Crystal record: FeTaNbS6 (P1)

This crystal was modelled from FeTa2S6 (Cm; itself a constructed crystal) by replacing 50% of the Ta by Nb in an ordered pattern.

How was it computed?
The geometry is from HSE06+D3 (VASP, 450 eV cutoff). Values from r2SCAN+D3(BJ) (our DFT code) and the machine-learned potential PET-OMat-S+D3(BJ) follow a separate relaxation.

Computing times, on virtual CPUs of a shared AMD EPYC server
Method | k-points | One run
HSE06+D3 (VASP) | 2×2×2 | not given
r2SCAN+D3(BJ) (our DFT code) | 5×5×4 | 84 s on 1 CPU
MS2 (GPAW) | 5×5×4 | not given
DD-RSH-CAM (VASP) | 3×3×2 | not given
PET-OMat-S+D3(BJ) | n/a | under 1 s on 1 CPU
One run is the wall time to compute the 9-atom cell from scratch, at fixed geometry with those k-points, plus any analysis of its bands, orbitals and charges, which differs between methods. One run of DD-RSH-CAM (VASP) leaves out the run for its permittivity. Semilocal runs correct the energies, forces and stresses of HSE06+D3 (VASP) for a coarse k-mesh, and a single run's time leaves them out.

The properties listed below are for a state with no moment on Fe. The formation energy's elemental references include the S8 molecule. HSE06+D3 (VASP): In tests on layered crystals, this functional mostly had a layer's own lattice within 1%, but put the layers 2 to 3% too far apart. The HSE06+D3 k-mesh is coarse, which can put its gap about 0.1 eV off.

Where are the atoms?
The crystal is triclinic (P1). Its primitive cell in JSON:
{"lattice_angstrom": [[2.768, -4.793, -0.0067], [2.7678, 4.7929, -0.005], [-1.8205, 0.0011, 6.1825]], "species": ["S", "S", "S", "S", "S", "S", "Fe", "Nb", "Ta"], "fractional": [[0.3952, 0.3954, 0.243], [0.2347, 0.2351, 0.7572], [0.7648, 0.0803, 0.2427], [0.0809, 0.765, 0.2427], [0.6035, 0.9191, 0.7564], [0.9196, 0.6039, 0.7563], [0.9997, 0.9997, 0.9998], [0.6665, 0.3332, 0.9995], [0.3332, 0.6665, 0.9996]]}

What does the calculation predict?
Property | HSE06+D3 | r2SCAN+D3(BJ) | PET-OMat-S+D3(BJ)
Band gap (eV) | 1.88 | 1.30 | n/a
Formation energy (eV/atom) | n/a | −1.029 | −0.967
Volume per atom (Å³) | 18.22 | 18.21 | 17.38
Bulk modulus (GPa) | 45 | 52 | 58

BEEF-vdW in the program VASP disagrees on the volume per atom, giving 19.78 Å³.

What is known of its stability?
At 0 K, rVV10 in our DFT code finds no imaginary vibration at the zone centre.